Relaxed point defects in Co7NiSi16 (Fm-3m)

Each is one defect in a periodic cell, named by the atoms that it adds and removes. Nearby atoms may have rearranged, and its site needn't be the most stable one. Unless it was free, the lattice is the bulk crystal's, which may come from another functional.

P in place of one Co atom (Co27Ni4PSi64), relaxed in r2SCAN:
96
Lattice="0 10.6393 0 -10.6393 0 0 0 0 10.6393" pbc="T T T"
P -10.637 0.001 0.001
Ni -5.317 0.001 0.001
Co -7.996 2.643 0.001
Co -2.639 2.643 0.001
Ni -10.637 5.321 0.001
Co -5.317 5.321 0.001
Co -7.995 8 0.001
Co -2.638 8 0.001
Si -6.637 1.349 1.349
Si -3.997 1.349 1.349
Si -9.289 4.001 1.349
Si -6.644 3.994 1.325
Si -3.99 3.994 1.325
Si -1.345 4.001 1.349
Si -9.289 6.641 1.349
Si -6.644 6.648 1.325
Si -3.99 6.648 1.325
Si -1.345 6.641 1.349
Si -6.637 9.293 1.349
Si -3.997 9.293 1.349
Si -9.226 1.412 1.412
Si -1.408 1.412 1.412
Si -9.226 9.23 1.412
Si -1.408 9.23 1.412
Co -7.996 0.001 2.642
Co -2.639 0.001 2.642
Co -10.637 2.643 2.642
Co -10.637 8 2.642
Co -5.317 2.663 2.662
Co -7.976 5.321 2.662
Co -2.659 5.321 2.662
Co -5.317 7.98 2.662
Si -9.289 1.349 4.001
Si -6.644 1.326 3.994
Si -3.99 1.326 3.994
Si -1.345 1.35 4.001
Si -9.312 3.994 3.994
Si -6.661 3.977 3.976
Si -3.973 3.977 3.977
Si -1.322 3.994 3.994
Si -9.312 6.648 3.994
Si -1.322 6.648 3.994
Si -6.661 6.665 3.977
Si -3.974 6.665 3.977
Si -9.289 9.293 4.001
Si -6.644 9.316 3.994
Si -3.99 9.316 3.994
Si -1.345 9.293 4.001
Ni -10.637 0.001 5.321
Co -5.317 0.002 5.321
Co -7.976 2.663 5.321
Co -2.659 2.663 5.321
Co -10.636 5.321 5.321
Ni -5.318 5.321 5.32
Co -7.975 7.98 5.321
Co -2.659 7.979 5.321
Si -9.289 1.349 6.64
Si -6.644 1.326 6.648
Si -3.99 1.326 6.648
Si -1.345 1.35 6.64
Si -9.312 3.994 6.648
Si -1.322 3.994 6.648
Si -9.312 6.648 6.648
Si -1.322 6.648 6.648
Si -9.289 9.293 6.64
Si -6.644 9.316 6.648
Si -3.99 9.317 6.648
Si -1.345 9.293 6.64
Si -6.661 3.977 6.664
Si -3.973 3.978 6.664
Si -6.661 6.665 6.664
Si -3.974 6.665 6.664
Co -7.995 0.001 7.999
Co -2.638 0.002 7.999
Co -10.637 2.643 7.999
Co -5.317 2.663 7.979
Co -7.975 5.321 7.979
Co -2.659 5.321 7.979
Co -10.637 8 7.999
Co -5.317 7.979 7.979
Si -9.226 1.412 9.23
Si -1.408 1.412 9.229
Si -9.226 9.23 9.23
Si -1.408 9.23 9.229
Si -6.637 1.349 9.292
Si -3.997 1.35 9.292
Si -9.289 4.001 9.292
Si -6.644 3.994 9.316
Si -3.99 3.994 9.316
Si -1.345 4.001 9.292
Si -9.289 6.641 9.292
Si -6.644 6.648 9.316
Si -3.99 6.648 9.316
Si -1.345 6.641 9.292
Si -6.637 9.293 9.292
Si -3.997 9.293 9.292

P in place of one Ni atom (Co28Ni3PSi64), relaxed in r2SCAN:
96
Lattice="0 10.6393 0 -10.6393 0 0 0 0 10.6393" pbc="T T T"
Co -10.638 0.001 0.001
Ni -5.317 0.002 0.001
Co -7.978 2.66 0.001
Co -2.656 2.661 0.001
Ni -10.637 5.321 0.001
Co -5.317 5.321 0.001
Co -7.978 7.982 0.001
Co -2.656 7.982 0.001
Si -9.31 1.328 1.328
Si -6.66 1.345 1.344
Si -3.974 1.345 1.344
Si -1.325 1.329 1.328
Si -9.293 3.978 1.344
Si -6.647 3.991 1.308
Si -3.987 3.992 1.308
Si -1.341 3.978 1.344
Si -9.293 6.664 1.344
Si -6.647 6.651 1.308
Si -3.988 6.651 1.308
Si -1.341 6.665 1.344
Si -9.31 9.314 1.328
Si -6.66 9.298 1.344
Si -3.974 9.298 1.344
Si -1.325 9.313 1.329
Co -7.978 0.002 2.66
Co -2.656 0.002 2.66
Co -10.637 2.66 2.66
Co -5.317 2.676 2.675
Co -7.962 5.321 2.675
Co -2.671 5.321 2.675
Co -10.637 7.982 2.66
Co -5.317 7.967 2.675
Si -6.738 3.9 3.899
Si -3.896 3.9 3.9
Si -6.738 6.742 3.9
Si -3.896 6.742 3.9
Si -9.293 1.345 3.977
Si -6.647 1.308 3.991
Si -3.987 1.309 3.991
Si -1.341 1.345 3.977
Si -9.33 3.991 3.991
Si -1.304 3.992 3.991
Si -9.329 6.651 3.991
Si -1.304 6.651 3.991
Si -9.293 9.298 3.977
Si -6.647 9.334 3.991
Si -3.988 9.334 3.991
Si -1.341 9.297 3.977
Ni -10.637 0.002 5.321
Co -5.317 0.002 5.321
Co -7.962 2.676 5.321
Co -2.671 2.676 5.321
Co -10.636 5.321 5.321
P -5.317 5.321 5.321
Co -7.962 7.967 5.321
Co -2.672 7.966 5.32
Si -1.304 6.65 6.65
Si -3.988 9.334 6.65
Si -9.293 1.345 6.664
Si -6.647 1.309 6.65
Si -3.988 1.309 6.65
Si -1.341 1.345 6.664
Si -6.738 3.9 6.742
Si -3.896 3.9 6.741
Si -9.329 3.992 6.65
Si -1.304 3.992 6.65
Si -9.329 6.651 6.65
Si -6.738 6.742 6.741
Si -3.896 6.742 6.741
Si -9.293 9.298 6.664
Si -6.647 9.334 6.65
Si -1.341 9.297 6.664
Co -7.978 0.001 7.981
Co -2.656 0.001 7.981
Co -10.637 2.661 7.981
Co -5.317 2.676 7.966
Co -7.962 5.321 7.966
Co -2.672 5.321 7.966
Co -10.637 7.982 7.981
Co -5.317 7.966 7.966
Si -9.31 1.329 9.313
Si -6.66 1.345 9.297
Si -3.974 1.345 9.297
Si -1.325 1.329 9.313
Si -9.293 3.978 9.297
Si -6.647 3.991 9.333
Si -3.987 3.992 9.333
Si -1.341 3.978 9.297
Si -9.293 6.665 9.297
Si -6.647 6.651 9.333
Si -3.988 6.65 9.333
Si -1.341 6.664 9.297
Si -9.309 9.313 9.313
Si -6.66 9.298 9.297
Si -3.974 9.298 9.297
Si -1.325 9.313 9.312

P in place of one Si atom (Co28Ni4PSi63), relaxed in r2SCAN:
96
Lattice="0 10.6393 0 -10.6393 0 0 0 0 10.6393" pbc="T T T"
Co -10.597 0.042 0.041
Co -8.013 2.625 0.038
Co -5.324 5.314 0.004
Co -7.975 7.978 -0.001
Co -2.649 7.989 0.004
P -9.307 1.33 1.329
Si -6.626 1.344 1.344
Si -3.974 1.345 1.345
Si -1.361 1.328 1.328
Si -9.294 4.012 1.343
Si -6.65 3.988 1.331
Si -3.99 3.994 1.328
Si -1.334 3.97 1.342
Si -6.644 6.648 1.328
Si -3.989 6.649 1.327
Si -9.293 6.664 1.345
Si -1.342 6.667 1.346
Si -9.31 9.278 1.328
Si -6.668 9.304 1.342
Si -3.972 9.296 1.346
Si -1.317 9.321 1.331
Co -8.014 0.038 2.624
Co -10.599 2.623 2.623
Co -2.661 -0.001 2.663
Co -5.314 2.664 2.663
Co -7.975 5.325 2.663
Co -2.649 5.314 2.657
Co -5.324 7.989 2.657
Co 0.001 7.978 2.663
Si -9.294 1.344 4.012
Si -6.65 1.331 3.987
Si -3.99 1.328 3.994
Si -1.334 1.342 3.97
Si -9.307 3.988 3.987
Si -6.66 3.978 3.978
Si -3.968 3.978 3.978
Si -1.308 3.978 3.977
Si -9.31 6.648 3.994
Si -1.326 6.645 3.996
Si -6.66 6.67 3.978
Si -3.974 6.664 3.97
Si -9.296 9.304 3.97
Si -6.66 9.33 3.978
Si -3.993 9.312 3.996
Si -1.344 9.294 3.979
Co -5.324 0.005 5.314
Co -7.975 2.663 5.324
Co -2.649 2.658 5.313
Co -10.633 5.314 5.313
Ni -5.317 5.322 5.321
Co -7.98 7.989 5.314
Co -2.66 7.978 5.322
Ni -0.001 10.637 5.326
Si -6.644 1.328 6.648
Si -3.989 1.328 6.648
Si -9.31 3.994 6.648
Si -1.326 3.996 6.645
Si -9.31 6.648 6.648
Si -1.318 6.648 6.648
Si -6.642 9.312 6.645
Si -3.99 9.32 6.648
Si -9.293 1.345 6.664
Si -1.342 1.346 6.666
Si -6.66 3.978 6.669
Si -3.974 3.97 6.664
Si -6.668 6.665 6.664
Si -3.973 6.665 6.665
Si -9.292 9.296 6.666
Si -1.345 9.293 6.668
Co -7.975 -0.001 7.977
Co -2.649 0.004 7.988
Co -5.324 2.658 7.988
Co 0.001 2.664 7.977
Co -7.98 5.314 7.988
Co -2.66 5.322 7.978
Co -10.634 7.989 7.988
Co -5.316 7.979 7.978
Si -9.309 1.329 9.278
Si -6.668 1.343 9.303
Si -3.972 1.346 9.295
Si -1.317 1.331 9.32
Si -9.296 3.971 9.303
Si -6.66 3.978 9.329
Si -3.993 3.996 9.311
Si -1.344 3.98 9.293
Si -6.642 6.645 9.311
Si -3.99 6.649 9.32
Si -9.292 6.667 9.295
Si -1.345 6.669 9.293
Si -9.307 9.321 9.32
Si -6.659 9.294 9.293
Si -3.97 9.294 9.293
Si -1.307 9.331 9.331
Co -2.661 2.664 10.638
Ni -0.001 5.326 10.636
Ni -5.312 10.637 10.636

Ga in place of one Co atom (Co27GaNi4Si64), relaxed in r2SCAN:
96
Lattice="0 10.6393 0 -10.6393 0 0 0 0 10.6393" pbc="T T T"
Ga -10.637 0.001 0.001
Ni -5.317 0.001 0.001
Co -7.977 2.661 0.001
Co -2.657 2.662 0.001
Ni -10.637 5.321 0.001
Co -5.317 5.321 0.001
Co -7.976 7.981 0.001
Co -2.658 7.98 0.001
Si -6.639 1.349 1.348
Si -3.996 1.349 1.348
Si -9.29 4 1.348
Si -6.64 3.998 1.329
Si -3.994 3.999 1.329
Si -1.345 4 1.348
Si -9.289 6.643 1.348
Si -6.64 6.644 1.329
Si -3.995 6.644 1.329
Si -1.345 6.642 1.348
Si -6.638 9.294 1.348
Si -3.996 9.293 1.348
Si -9.214 1.425 1.424
Si -1.42 1.425 1.424
Si -9.213 9.218 1.424
Si -1.421 9.217 1.424
Co -7.977 0.001 2.661
Co -2.657 0.002 2.661
Co -10.637 2.662 2.661
Co -5.317 2.665 2.665
Co -7.973 5.321 2.665
Co -2.661 5.321 2.665
Co -10.637 7.981 2.661
Co -5.317 7.977 2.665
Si -9.29 1.349 3.999
Si -6.64 1.33 3.998
Si -3.994 1.33 3.998
Si -1.345 1.349 3.999
Si -9.308 3.999 3.998
Si -6.66 3.978 3.977
Si -3.974 3.978 3.977
Si -1.326 3.999 3.998
Si -9.308 6.644 3.998
Si -1.325 6.644 3.998
Si -6.66 6.664 3.977
Si -3.974 6.664 3.978
Si -9.289 9.293 3.999
Si -6.64 9.313 3.998
Si -3.994 9.313 3.998
Si -1.345 9.293 3.999
Ni -10.637 0.001 5.321
Co -5.317 0.002 5.321
Co -7.973 2.665 5.321
Co -2.661 2.666 5.321
Co -10.636 5.321 5.321
Ni -5.317 5.321 5.321
Co -7.973 7.977 5.321
Co -2.661 7.977 5.321
Si -9.289 1.349 6.642
Si -6.64 1.33 6.643
Si -3.994 1.33 6.643
Si -1.345 1.349 6.642
Si -9.308 3.999 6.643
Si -1.325 3.999 6.643
Si -9.308 6.644 6.643
Si -1.325 6.644 6.643
Si -9.289 9.293 6.642
Si -6.64 9.313 6.643
Si -3.994 9.313 6.643
Si -1.345 9.294 6.642
Si -6.66 3.978 6.664
Si -3.974 3.978 6.664
Si -6.66 6.664 6.664
Si -3.974 6.664 6.664
Co -7.976 0.001 7.98
Co -2.658 0.002 7.98
Co -10.637 2.662 7.98
Co -5.317 2.666 7.976
Co -7.973 5.321 7.976
Co -2.661 5.321 7.976
Co -10.637 7.981 7.98
Co -5.317 7.977 7.976
Si -9.214 1.424 9.217
Si -1.421 1.425 9.217
Si -9.213 9.218 9.217
Si -1.421 9.217 9.217
Si -6.638 1.349 9.293
Si -3.996 1.349 9.293
Si -9.289 4 9.293
Si -6.64 3.998 9.312
Si -3.994 3.999 9.312
Si -1.345 4 9.293
Si -9.289 6.643 9.293
Si -6.639 6.644 9.312
Si -3.994 6.644 9.312
Si -1.345 6.643 9.293
Si -6.638 9.293 9.293
Si -3.996 9.293 9.293

Ga in place of one Ni atom (Co28GaNi3Si64), relaxed in r2SCAN:
96
Lattice="0 10.6393 0 -10.6393 0 0 0 0 10.6393" pbc="T T T"
Co -10.637 0.001 0.001
Ni -5.317 0.002 0.001
Co -7.98 2.658 0.001
Co -2.654 2.658 0.001
Ni -10.637 5.321 0.001
Co -5.317 5.321 0.001
Co -7.98 7.984 0.001
Co -2.654 7.984 0.001
Si -9.31 1.328 1.327
Si -6.664 1.34 1.34
Si -3.97 1.34 1.34
Si -1.324 1.328 1.327
Si -9.298 3.974 1.34
Si -6.646 3.992 1.311
Si -3.988 3.992 1.311
Si -1.336 3.974 1.34
Si -9.298 6.668 1.34
Si -6.646 6.651 1.311
Si -3.988 6.65 1.31
Si -1.336 6.668 1.34
Si -9.31 9.314 1.327
Si -6.664 9.302 1.34
Si -3.97 9.302 1.34
Si -1.324 9.314 1.328
Co -7.98 0.001 2.657
Co -2.654 0.001 2.658
Co -10.637 2.658 2.657
Co -5.317 2.657 2.656
Co -7.982 5.321 2.656
Co -2.652 5.321 2.656
Co -10.637 7.984 2.658
Co -5.317 7.986 2.656
Si -6.747 3.891 3.891
Si -3.887 3.891 3.891
Si -6.747 6.751 3.891
Si -3.887 6.751 3.891
Si -9.298 1.34 3.973
Si -6.647 1.311 3.991
Si -3.988 1.311 3.991
Si -1.336 1.34 3.973
Si -9.327 3.992 3.991
Si -1.307 3.992 3.991
Si -9.327 6.651 3.991
Si -1.307 6.651 3.991
Si -9.298 9.302 3.973
Si -6.646 9.331 3.991
Si -3.988 9.331 3.991
Si -1.336 9.302 3.973
Ni -10.637 0.001 5.321
Co -5.317 0.001 5.32
Co -7.982 2.656 5.321
Co -2.652 2.656 5.321
Co -10.637 5.321 5.32
Ga -5.317 5.321 5.32
Co -7.982 7.986 5.321
Co -2.652 7.986 5.321
Si -6.646 1.311 6.65
Si -3.988 1.311 6.65
Si -9.327 6.651 6.65
Si -1.307 6.65 6.65
Si -3.988 9.331 6.65
Si -9.298 1.34 6.668
Si -1.336 1.34 6.668
Si -9.327 3.992 6.65
Si -1.307 3.992 6.65
Si -9.298 9.302 6.668
Si -6.646 9.331 6.65
Si -1.336 9.302 6.668
Si -6.747 3.891 6.751
Si -3.887 3.891 6.75
Si -6.747 6.751 6.751
Si -3.888 6.751 6.75
Co -7.98 0.001 7.984
Co -2.654 0.001 7.984
Co -10.637 2.658 7.984
Co -5.317 2.656 7.985
Co -7.982 5.321 7.985
Co -2.652 5.321 7.985
Co -10.637 7.984 7.984
Co -5.317 7.986 7.986
Si -9.31 1.328 9.314
Si -6.664 1.34 9.301
Si -3.97 1.34 9.301
Si -1.324 1.328 9.314
Si -9.298 3.974 9.301
Si -6.646 3.992 9.331
Si -3.988 3.992 9.331
Si -1.336 3.974 9.302
Si -9.298 6.668 9.301
Si -6.646 6.651 9.331
Si -3.988 6.65 9.331
Si -1.336 6.668 9.302
Si -9.31 9.314 9.314
Si -6.664 9.302 9.302
Si -3.97 9.302 9.302
Si -1.324 9.314 9.314

Ga in place of one Si atom (Co28GaNi4Si63), relaxed in r2SCAN:
96
Lattice="0 10.6393 0 -10.6393 0 0 0 0 10.6393" pbc="T T T"
Co 0 0 0
Si -9.314 1.326 1.326
Si -6.664 1.338 1.338
Si -3.96 1.328 1.328
Si -1.326 1.326 1.326
Si -9.302 3.975 1.338
Si -6.647 3.992 1.318
Si -3.986 3.993 1.321
Si -1.344 3.975 1.341
Si -3.99 6.649 1.325
Si -9.311 6.679 1.328
Si -6.647 6.653 1.321
Si -1.345 6.666 1.343
Si -9.314 9.313 1.326
Si -6.664 9.296 1.341
Si -3.973 9.295 1.343
Si -1.327 9.312 1.323
Co -5.281 2.62 2.62
Co -8.019 5.358 2.62
Co -0.003 2.657 2.657
Co -2.656 5.323 2.657
Co -5.317 7.983 2.657
Co -0.004 7.985 2.658
Co -7.982 10.637 2.657
Co -2.655 10.635 2.658
Si -9.302 1.338 3.975
Si -6.647 1.318 3.992
Si -3.986 1.321 3.993
Si -1.344 1.341 3.975
Si -9.321 3.992 3.992
Ga -6.655 3.985 3.985
Si -3.966 3.973 3.973
Si -1.327 3.993 3.993
Si -1.327 6.65 3.992
Si -9.318 6.653 3.993
Si -6.667 6.673 3.973
Si -3.97 6.669 3.973
Si -9.298 9.296 3.975
Si -6.647 9.313 3.993
Si -3.99 9.313 3.992
Si -1.345 9.294 3.974
Co -2.656 2.657 5.323
Co -0.002 5.322 5.322
Co -7.982 7.983 5.323
Co -2.656 7.983 5.321
Co -5.317 10.638 5.322
Ni -0.006 10.633 5.321
Co -8.019 2.62 5.358
Ni -5.281 5.358 5.358
Si -3.99 1.325 6.649
Si -1.327 3.992 6.65
Si -9.314 6.649 6.649
Si -1.326 6.648 6.648
Si -6.647 9.313 6.65
Si -3.991 9.314 6.648
Si -9.311 1.328 6.679
Si -6.647 1.321 6.653
Si -1.345 1.343 6.666
Si -9.318 3.993 6.653
Si -6.667 3.973 6.673
Si -3.97 3.973 6.669
Si -6.666 6.669 6.669
Si -3.958 6.681 6.681
Si -9.297 9.295 6.666
Si -1.345 9.294 6.668
Co -5.317 2.657 7.983
Co -0.004 2.658 7.985
Co -7.982 5.323 7.983
Co -2.656 5.321 7.983
Co -5.318 7.983 7.983
Co -0.001 7.98 7.98
Co -7.981 10.635 7.985
Co -2.659 10.638 7.98
Si -9.314 1.326 9.313
Si -6.664 1.341 9.296
Si -3.973 1.343 9.295
Si -1.327 1.323 9.312
Si -9.298 3.975 9.296
Si -6.647 3.993 9.313
Si -3.99 3.992 9.313
Si -1.345 3.974 9.294
Si -6.647 6.65 9.313
Si -3.991 6.648 9.314
Si -9.297 6.666 9.295
Si -1.345 6.668 9.294
Si -9.316 9.312 9.312
Si -6.665 9.294 9.294
Si -3.971 9.294 9.294
Si -1.327 9.313 9.313
Co -7.982 2.657 10.637
Co -2.655 2.658 10.635
Co -5.317 5.322 10.638
Ni -0.006 5.321 10.633
Co -7.981 7.985 10.635
Co -2.659 7.98 10.638
Ni -5.318 10.633 10.633

Cu in place of one Co atom (Co27CuNi4Si64), relaxed in r2SCAN:
96
Lattice="0 10.6393 0 -10.6393 0 0 0 0 10.6393" pbc="T T T"
Cu -10.636 0.002 0.001
Ni -5.317 0.001 0.001
Co -7.981 2.657 0.001
Co -2.653 2.657 0.001
Ni -10.637 5.321 0.001
Co -5.317 5.321 0.001
Co -7.981 7.986 0.001
Co -2.653 7.986 0.001
Si -6.65 1.348 1.347
Si -3.984 1.348 1.347
Si -9.291 3.988 1.347
Si -6.644 3.994 1.326
Si -3.99 3.994 1.326
Si -1.344 3.988 1.347
Si -6.644 6.648 1.326
Si -3.99 6.648 1.326
Si -9.291 6.654 1.347
Si -1.344 6.654 1.347
Si -6.65 9.295 1.347
Si -3.984 9.295 1.347
Si -9.269 1.369 1.368
Si -1.365 1.369 1.369
Si -9.269 9.273 1.368
Si -1.365 9.273 1.368
Co -7.981 0.001 2.656
Co -2.653 0.002 2.656
Co -10.637 2.657 2.656
Co -5.317 2.663 2.663
Co -7.975 5.321 2.663
Co -2.659 5.321 2.663
Co -10.637 7.986 2.656
Co -5.317 7.979 2.663
Si -9.291 1.348 3.987
Si -6.644 1.327 3.993
Si -3.99 1.327 3.994
Si -1.344 1.348 3.987
Si -9.311 3.994 3.994
Si -6.661 3.977 3.977
Si -3.973 3.977 3.977
Si -1.323 3.994 3.994
Si -9.311 6.648 3.994
Si -1.323 6.648 3.994
Si -6.661 6.665 3.977
Si -3.973 6.665 3.977
Si -9.291 9.294 3.987
Si -6.644 9.315 3.993
Si -3.99 9.315 3.994
Si -1.344 9.295 3.987
Ni -10.637 0.001 5.321
Co -5.317 0.002 5.321
Co -7.975 2.663 5.321
Co -2.659 2.663 5.321
Co -10.637 5.321 5.321
Ni -5.317 5.321 5.321
Co -7.975 7.979 5.321
Co -2.659 7.979 5.321
Si -6.644 1.327 6.648
Si -3.99 1.327 6.648
Si -9.311 3.994 6.648
Si -1.323 3.994 6.648
Si -9.311 6.648 6.648
Si -1.323 6.648 6.648
Si -6.644 9.315 6.648
Si -3.99 9.315 6.648
Si -9.291 1.348 6.654
Si -1.344 1.348 6.654
Si -6.661 3.977 6.664
Si -3.973 3.977 6.664
Si -6.661 6.665 6.664
Si -3.973 6.665 6.664
Si -9.29 9.294 6.654
Si -1.344 9.295 6.654
Co -7.981 0.001 7.985
Co -2.653 0.002 7.985
Co -10.637 2.657 7.985
Co -5.317 2.663 7.978
Co -7.975 5.321 7.978
Co -2.659 5.321 7.978
Co -10.637 7.986 7.985
Co -5.317 7.979 7.978
Si -6.65 1.348 9.294
Si -3.984 1.348 9.294
Si -9.269 1.369 9.273
Si -1.365 1.369 9.273
Si -9.291 3.988 9.294
Si -6.644 3.994 9.315
Si -3.99 3.994 9.315
Si -1.344 3.988 9.294
Si -6.644 6.648 9.315
Si -3.99 6.648 9.315
Si -9.29 6.654 9.294
Si -1.344 6.654 9.294
Si -9.269 9.273 9.273
Si -6.65 9.295 9.294
Si -3.984 9.295 9.294
Si -1.365 9.274 9.273

Cu in place of one Ni atom (Co28CuNi3Si64), relaxed in r2SCAN:
96
Lattice="0 10.6393 0 -10.6393 0 0 0 0 10.6393" pbc="T T T"
Co -10.637 0.002 0.001
Ni -5.317 0.001 0.001
Co -7.978 2.66 0.001
Co -2.656 2.66 0.001
Ni -10.637 5.321 0.001
Co -5.317 5.321 0.001
Co -7.978 7.982 0.001
Co -2.656 7.982 0.001
Si -9.31 1.328 1.328
Si -6.662 1.345 1.345
Si -3.972 1.345 1.345
Si -1.324 1.328 1.328
Si -9.293 3.977 1.345
Si -6.645 3.993 1.322
Si -3.989 3.993 1.322
Si -1.341 3.977 1.344
Si -6.645 6.65 1.322
Si -3.989 6.649 1.322
Si -9.293 6.666 1.345
Si -1.341 6.666 1.344
Si -9.31 9.314 1.328
Si -6.662 9.297 1.344
Si -3.972 9.297 1.344
Si -1.324 9.314 1.327
Co -7.978 0.002 2.66
Co -2.656 0.001 2.66
Co -10.637 2.66 2.66
Co -5.317 2.662 2.661
Co -7.976 5.321 2.661
Co -2.657 5.321 2.661
Co -10.637 7.982 2.66
Co -5.317 7.981 2.661
Si -6.689 3.95 3.949
Si -3.945 3.949 3.949
Si -6.689 6.693 3.949
Si -3.945 6.693 3.949
Si -9.293 1.345 3.976
Si -6.645 1.322 3.992
Si -3.989 1.322 3.992
Si -1.341 1.345 3.976
Si -9.316 3.993 3.992
Si -1.318 3.993 3.992
Si -9.316 6.65 3.992
Si -1.318 6.649 3.992
Si -9.293 9.297 3.976
Si -6.645 9.32 3.992
Si -3.989 9.32 3.992
Si -1.341 9.297 3.976
Ni -10.637 0.001 5.321
Co -5.317 0.002 5.32
Co -7.976 2.662 5.321
Co -2.657 2.662 5.321
Co -10.637 5.321 5.32
Cu -5.317 5.321 5.321
Co -7.977 7.981 5.321
Co -2.657 7.981 5.321
Si -6.645 1.322 6.649
Si -3.989 1.322 6.649
Si -9.316 3.993 6.649
Si -1.318 3.993 6.649
Si -9.316 6.649 6.649
Si -1.318 6.649 6.649
Si -6.645 9.32 6.649
Si -3.989 9.32 6.649
Si -9.293 1.345 6.665
Si -1.341 1.345 6.665
Si -6.689 3.95 6.692
Si -3.945 3.949 6.692
Si -6.689 6.693 6.692
Si -3.945 6.693 6.692
Si -9.293 9.297 6.665
Si -1.341 9.297 6.665
Co -7.978 0.002 7.982
Co -2.656 0.001 7.981
Co -10.637 2.66 7.982
Co -5.317 2.662 7.98
Co -7.977 5.321 7.98
Co -2.657 5.321 7.98
Co -10.637 7.982 7.982
Co -5.317 7.981 7.98
Si -9.31 1.328 9.314
Si -6.662 1.345 9.297
Si -3.972 1.345 9.297
Si -1.324 1.328 9.314
Si -9.293 3.977 9.297
Si -6.645 3.993 9.319
Si -3.989 3.993 9.319
Si -1.341 3.977 9.297
Si -6.645 6.649 9.319
Si -3.989 6.649 9.319
Si -9.293 6.666 9.297
Si -1.341 6.666 9.297
Si -9.31 9.314 9.314
Si -6.662 9.297 9.297
Si -3.972 9.297 9.297
Si -1.324 9.314 9.314

Cu in place of one Si atom (Co28CuNi4Si63), relaxed in r2SCAN:
96
Lattice="0 10.6393 0 -10.6393 0 0 0 0 10.6393" pbc="T T T"
Co -10.636 0.002 0.001
Co -7.98 2.658 0
Co -2.656 2.66 0
Co -5.316 5.322 0.001
Co -7.978 7.982 0
Si -9.313 1.325 1.325
Si -6.662 1.336 1.336
Si -3.968 1.34 1.339
Si -1.325 1.328 1.327
Si -9.302 3.976 1.336
Si -6.644 3.994 1.34
Si -3.984 3.993 1.322
Si -1.341 3.976 1.343
Si -9.298 6.67 1.339
Si -6.645 6.655 1.322
Si -3.984 6.654 1.322
Si -1.342 6.667 1.344
Si -9.311 9.313 1.327
Si -6.662 9.297 1.343
Si -3.971 9.296 1.344
Si -1.325 9.314 1.329
Co -5.288 2.627 2.627
Co -8.011 5.35 2.627
Co -7.98 0 2.658
Co -2.656 0 2.66
Co -10.638 2.659 2.658
Co -2.655 5.324 2.657
Co -10.638 7.982 2.66
Co -5.314 7.983 2.657
Si -9.302 1.336 3.975
Si -6.644 1.341 3.994
Si -3.983 1.323 3.993
Si -1.341 1.344 3.976
Si -9.298 3.994 3.994
Cu -6.642 3.996 3.996
Si -3.985 3.976 3.975
Si -1.326 3.994 3.993
Si -1.324 6.65 3.993
Si -9.315 6.655 3.993
Si -6.662 6.653 3.976
Si -3.967 6.671 3.971
Si -9.295 9.297 3.976
Si -6.644 9.312 3.993
Si -3.989 9.314 3.993
Si -1.342 9.296 3.975
Co -5.316 0.002 5.322
Co -8.011 2.628 5.349
Co -2.655 2.658 5.323
Co -10.636 5.323 5.322
Co -7.98 7.983 5.323
Co -2.657 7.981 5.321
Ni -0.002 10.636 5.322
Ni -5.28 5.358 5.358
Si -1.324 3.994 6.649
Si -1.322 6.649 6.648
Si -6.645 9.314 6.649
Si -3.989 9.317 6.648
Si -9.298 1.34 6.669
Si -6.645 1.323 6.654
Si -3.984 1.323 6.653
Si -1.342 1.344 6.667
Si -9.315 3.993 6.654
Si -6.662 3.976 6.653
Si -3.967 3.972 6.671
Si -9.316 6.654 6.653
Si -6.667 6.671 6.671
Si -3.96 6.678 6.678
Si -9.294 9.296 6.667
Si -1.343 9.295 6.664
Co -7.978 0.001 7.982
Co -2.655 -0.001 7.983
Co -10.638 2.66 7.982
Co -5.314 2.658 7.983
Co -7.98 5.324 7.983
Co -2.657 5.321 7.98
Co -5.317 7.981 7.98
Co 0 7.983 7.983
Si -9.311 1.328 9.313
Si -6.662 1.344 9.297
Si -3.971 1.344 9.296
Si -1.325 1.33 9.313
Si -9.295 3.976 9.297
Si -6.644 3.994 9.312
Si -3.989 3.993 9.313
Si -1.342 3.976 9.295
Si -6.645 6.65 9.313
Si -3.989 6.649 9.316
Si -9.294 6.667 9.296
Si -1.343 6.664 9.295
Si -9.309 9.314 9.313
Si -6.663 9.296 9.295
Si -3.974 9.295 9.295
Si -1.323 9.315 9.315
Ni -0.002 5.323 10.636
Co -2.655 7.983 10.638
Ni -5.315 10.636 10.636
